Relaxed structures: Hf3Lu on amorphous SiO2

The learned potential PET-MAD made the oxide and the electrode by melting and quenching. DFT then relaxed the atoms toward forces of 0.1 eV/Å.

A periodic stack of oxide and electrode (Hf38Lu12O68Si34), relaxed in r2SCAN:
152
Lattice="10.5 0 0 0 10.5 0 0 0 26.259" pbc="T T T"
O 5.599 4.715 0.234
Si 3.604 7.759 0.341
O 9.487 3.141 0.489
Si 5.337 3.157 0.603
Si 0.43 3.901 0.634
O 6.811 2.494 0.724
O 1.716 2.939 0.85
Si 6.149 6.125 0.828
O 4.858 7.056 1.079
O 7.667 9.146 1.284
Si 8.286 2.526 1.412
O 2.954 8.744 1.428
O 2.661 0.776 1.849
O 8.689 1.03 1.791
O 4.291 2.977 1.844
O 0.274 4.835 1.936
Si 2.758 2.376 1.957
O 7.022 5.787 2.152
Si 8.488 10.038 2.364
O 9.927 9.382 2.547
Si 2.858 9.852 2.594
O 8.097 3.412 2.761
O 0.597 7.125 3.032
Si 7.695 4.876 3.305
Si 0.144 5.625 3.329
O 2.245 2.839 3.41
O 4.208 10.038 3.488
O 1.713 9.428 3.647
Si 0.304 8.6 3.669
O 7.727 10.12 3.783
O 9.084 5.523 3.862
O 5.043 6.846 4.077
O 1.149 4.979 4.435
O 6.556 4.688 4.475
Si 2.324 3.883 4.624
O 3.832 4.5 4.671
Si 5.137 5.393 4.836
O 10.069 8.425 5.058
Si 4.334 10.278 5.088
Si 7.204 9.935 5.293
O 5.836 0.303 5.405
Si 5.309 7.671 5.48
O 6.801 8.317 5.482
O 3.277 0.829 5.644
O 4.21 8.796 5.784
O 2.037 3.104 5.995
O 5.195 6.214 6.331
O 8.204 10.17 6.525
Si 2.213 1.605 6.585
O 0.841 0.855 6.871
Lu 9.14 8.068 6.886
Lu 9.002 3.924 7.324
O 2.839 1.707 8.118
Si 1.008 8.307 8.329
Lu 8.128 0.468 8.58
Lu 5.072 5.817 8.621
Hf 1.049 0.486 8.887
Hf 0.658 5.791 9.291
Hf 4.294 0.776 9.352
Hf 8.214 5.907 9.388
Hf 6.591 3.187 9.618
Hf 2.824 3.484 9.595
Hf 6.295 8.467 9.886
Hf 2.975 8.486 10.004
Hf 9.699 3.124 10.078
Hf 9.715 8.384 10.309
Hf 6.39 0.582 11.356
Hf 2.918 5.855 11.621
Hf 2.418 0.532 11.718
Lu 6.27 5.907 11.742
Lu 9.659 0.571 11.945
Hf 1.339 3.44 12.141
Hf 9.771 5.729 12.09
Lu 4.537 2.953 12.221
Hf 7.73 3.277 12.373
Hf 4.555 8.623 12.431
Hf 7.627 8.708 12.521
Hf 1.362 8.352 12.758
Hf 7.309 0.925 14.116
Hf 9.909 2.994 14.394
Lu 4.304 0.244 14.476
Hf 1.175 0.401 14.55
Hf 1.381 5.831 14.479
Hf 4.546 5.102 14.56
Hf 7.688 5.234 14.551
Hf 9.498 7.637 14.592
Hf 2.37 2.981 14.884
Lu 6.583 8.204 15.278
Hf 9.189 10.327 15.95
Hf 3.763 7.649 16.064
Hf 1.092 8.325 16.281
Hf 4.717 2.681 16.426
Hf 7.708 2.881 16.402
Hf 9.728 5.233 16.722
Hf 6.168 0.199 17.043
Hf 2.839 4.978 17.015
Hf 0.34 2.091 17.137
Hf 2.991 0.103 17.184
Hf 5.902 5.501 17.157
Si 8.419 0.982 18.255
Lu 8.621 8.426 18.328
O 9.554 6.409 18.498
Lu 6.178 2.585 19.106
Lu 2.877 7.801 19.25
O 2.622 10.109 19.29
O 1.075 1.918 19.491
O 0.331 4.436 19.574
Si 10.376 6.022 19.851
O 1.247 6.816 20.077
O 9.556 8.649 20.202
Si 1.921 0.68 20.258
Si 0.363 3.089 20.432
O 9.423 2.627 20.902
O 3.048 1.541 21.107
O 9.299 5.9 21.088
O 0.849 10.452 21.224
O 6.895 2.301 21.267
Si 9.966 9.579 21.409
O 3.958 6.865 21.46
O 6.797 6.934 21.555
O 8.734 0.118 21.71
Si 8.419 1.656 21.666
O 1.208 3.235 21.809
O 3.618 4.181 21.77
Si 2.742 2.825 22.065
Si 8.081 6.06 22.114
Si 5.393 7.175 22.315
O 7.399 4.65 22.531
Si 3.61 5.596 22.561
Si 6.962 3.138 22.744
O 10.162 8.822 22.828
O 5.366 8.623 22.991
O 8.221 2.224 23.217
O 5.005 5.957 23.363
O 5.587 2.901 23.497
O 8.625 6.763 23.458
O 3.038 2.38 23.585
O 2.364 5.665 23.573
O 4.7 0.385 24.011
Si 9.691 7.855 24.012
Si 4.471 1.958 24.204
Si 5.145 9.39 24.407
O 0.513 7.166 24.596
Si 1.572 6.035 24.965
O 6.517 9.44 25.233
O 4.033 8.621 25.287
O 8.987 8.626 25.251
O 0.773 4.758 25.558
O 4.514 2.352 25.741
Si 7.589 8.541 26.05
O 2.591 6.603 26.086
O 7.112 6.978 26.099

A periodic stack of oxide and electrode (Hf38Lu12O68Si34), relaxed in r2SCAN:
152
Lattice="10.5 0 0 0 10.5 0 0 0 27.6748" pbc="T T T"
O 5.123 1.318 0.225
Si 9.394 7.203 0.848
O 3.001 0.107 1.052
O 7.936 7.846 1.119
Si 6.488 8.553 1.207
O 10.442 8.252 1.464
O 9.742 5.787 1.6
Si 5.619 1.034 1.738
O 6.403 10.123 1.727
O 0.831 0.048 2.141
O 1.825 5.343 2.348
O 5.693 7.695 2.297
O 6.283 2.351 2.488
Si 2.38 0.483 2.555
Si 10.427 9.346 2.629
O 4.266 1.271 2.774
O 4.04 3.952 2.808
Si 0.256 5.259 2.772
O 8.924 9.827 3.064
O 10.44 3.73 3.207
O 1.837 1.864 3.345
Si 4.901 2.721 3.35
Si 3.039 5.1 3.41
O 3.916 6.427 3.571
O 2.91 9.864 3.629
Si 5.404 7.007 3.718
O 0.531 8.738 4.005
Si 0.474 2.454 4.061
O 6.459 5.809 4.12
O 0.096 6.178 4.094
O 9.617 1.538 4.205
Si 8.723 0.198 4.428
O 7.124 0.252 4.742
O 2.42 4.69 4.834
O 4.988 2.821 4.949
O 5.503 8.083 4.922
Si 3.08 9.66 5.214
Si 0.348 9.138 5.547
O 0.938 2.783 5.614
Si 7.125 5.562 5.598
Si 10.199 6.274 5.641
O 4.429 0.001 5.655
O 8.617 6.125 5.67
O 9.444 9.947 5.704
O 2.908 8.205 5.816
O 1.568 10.255 5.888
Si 6.045 0.097 5.98
O 7.064 3.98 5.978
O 0.186 7.702 6.338
Si 5.806 3 6.354
Si 1.882 4.251 6.359
O 0.342 5.093 6.556
Si 5.468 7.817 6.605
O 6.343 6.424 6.707
O 6.269 1.495 6.782
O 6.4 9.307 6.946
Lu 1.197 1.499 7.415
O 5.07 3.603 7.653
Lu 2.983 7.397 7.789
Hf 3.223 4.192 8.692
Hf 10.176 4.48 8.751
Lu 6.301 9.091 9.303
Hf 0.061 7.624 9.413
Lu 6.527 3.78 9.454
Hf 9.081 1.31 9.582
Lu 3.926 1.059 9.884
Hf 1.263 2.576 10.311
Hf 1.015 10.195 10.422
Hf 8.37 6.296 10.692
Hf 5.158 6.378 10.73
Hf 2.85 8.072 10.926
Hf 8.607 9.349 11.149
Hf 1.371 5.362 11.223
Hf 6.758 1.275 11.413
Hf 9.033 3.496 11.606
Hf 4.016 3.702 11.678
Hf 0.182 7.887 12.335
Hf 4.859 9.745 12.378
Hf 9.995 0.812 12.713
Hf 2.499 1.243 12.719
Hf 6.891 7.721 12.874
Hf 6.337 4.841 13.043
Hf 3.928 6.657 13.357
Hf 0.886 3.448 13.781
Hf 9.037 5.759 13.882
Hf 5.194 1.852 13.973
Hf 7.466 0.094 14.274
Lu 2.215 9.146 14.317
Hf 1.275 6.267 14.947
Lu 8.303 3.102 15.116
Hf 3.695 4.128 15.068
Hf 9.339 8.315 15.158
Hf 5.216 9.359 15.511
Hf 6.786 6.816 15.662
Lu 10.26 0.661 15.877
Hf 2.789 1.319 15.941
Hf 3.732 6.759 16.535
Hf 1.131 3.779 16.71
Hf 5.912 1.365 16.835
Hf 9.396 6.046 17.015
Lu 6.175 4.527 17.315
Hf 1.023 8.476 17.265
Hf 7.774 9.245 17.541
Hf 3.589 3.185 17.989
Lu 3.908 9.592 18.25
Lu 1.13 1.036 18.798
Lu 1.902 5.955 19.06
O 7.666 9.411 19.569
Si 0.484 8.683 19.903
O 7.123 7.152 20.718
O 0.618 10.323 20.695
O 1.757 7.936 20.862
O 9.646 8.24 20.852
Si 8.048 8.528 20.857
O 4.492 7.735 21.335
O 5.415 5.224 21.434
O 2.867 5.751 21.351
Si 5.848 6.798 21.619
Si 2.941 7.371 21.759
O 1.181 1.927 21.978
O 3.453 3.322 22.041
Si 4.007 4.83 22.132
Si 0.727 0.37 22.205
O 7.619 9.055 22.394
Si 2.103 2.918 22.867
O 6.233 7.032 23.182
O 1.733 10.063 23.248
O 9.968 0.178 23.264
O 1.288 4.261 23.321
O 2.76 7.478 23.364
O 4.122 5.318 23.682
Si 7.117 8.277 23.743
O 2.547 2.162 24.219
Si 0.524 10.05 24.397
Si 3.397 6.52 24.526
O 8.344 7.677 24.615
Si 1.013 4.83 24.839
O 10.266 5.866 24.783
O 6.162 9.103 24.797
O 0.211 8.604 25.042
Si 9.734 7.311 25.336
O 2.249 5.749 25.37
O 0.775 0.696 25.531
O 4.281 7.418 25.531
Si 1.707 2.041 25.604
O 0.89 3.464 25.755
Si 5.092 8.759 25.989
O 4.056 9.995 26.286
O 2.779 1.82 26.777
O 9.583 7.094 26.927
Si 3.715 0.653 27.389
O 5.848 8.474 27.396
